Relaxed point defects in KTaN2 (R3)

Each is one defect in a periodic cell, named by the atoms that it adds and removes. Nearby atoms may have rearranged, and its site needn't be the most stable one. Unless it was free, the lattice is the bulk crystal's, which may come from another functional.

One interstitial He atom (HeK12N24Ta12), relaxed in r2SCAN with the lattice free:
49
Lattice="-4.9167 8.516 -0.0001 -9.833 0.0002 -0.0003 0.0005 -5.6771 12.0705" pbc="T T T"
N -6.726 -0.012 1.181
N -11.325 2.67 1.18
N -6.432 5.863 1.18
N -4.02 1.233 2.455
N -6.707 2.897 2.455
N -3.923 4.392 2.454
Ta -5.943 1.114 2.565
Ta -2.858 2.786 2.564
Ta -5.848 4.622 2.564
K -2.318 -0.696 2.929
K -9.228 2.388 2.929
K -12.936 6.829 2.93
N -6.437 0.186 4.199
N -11.641 2.822 4.198
N -6.404 5.514 4.198
N -3.925 -1.284 5.468
N -8.933 4.073 5.468
N -11.624 5.732 5.469
Ta -5.851 -1.057 5.58
Ta -10.856 3.951 5.579
Ta -7.774 5.628 5.579
K -3.098 1.15 5.952
K -7.24 2.14 5.951
K -14.145 5.23 5.95
N -1.812 -2.847 7.216
N -6.409 -0.172 7.216
N -11.343 3.025 7.216
He -4.877 2.838 8.063
N -8.937 -1.607 8.49
N -11.624 0.06 8.49
N -8.837 1.553 8.491
Ta -10.861 -1.723 8.599
Ta -7.774 -0.055 8.599
Ta -10.763 1.784 8.6
K -7.235 -3.535 8.963
K -4.311 -0.457 8.964
K -8.023 3.994 8.964
N -1.52 -2.654 10.233
N -6.722 -0.016 10.233
N -11.322 2.675 10.233
N -8.841 -4.123 11.505
N -4.017 1.234 11.505
N -6.706 2.894 11.504
Ta -0.934 -3.896 11.615
Ta -5.94 1.112 11.615
Ta -12.69 2.788 11.616
K -8.015 -1.689 11.985
K -12.155 -0.697 11.985
K -9.227 2.391 11.985
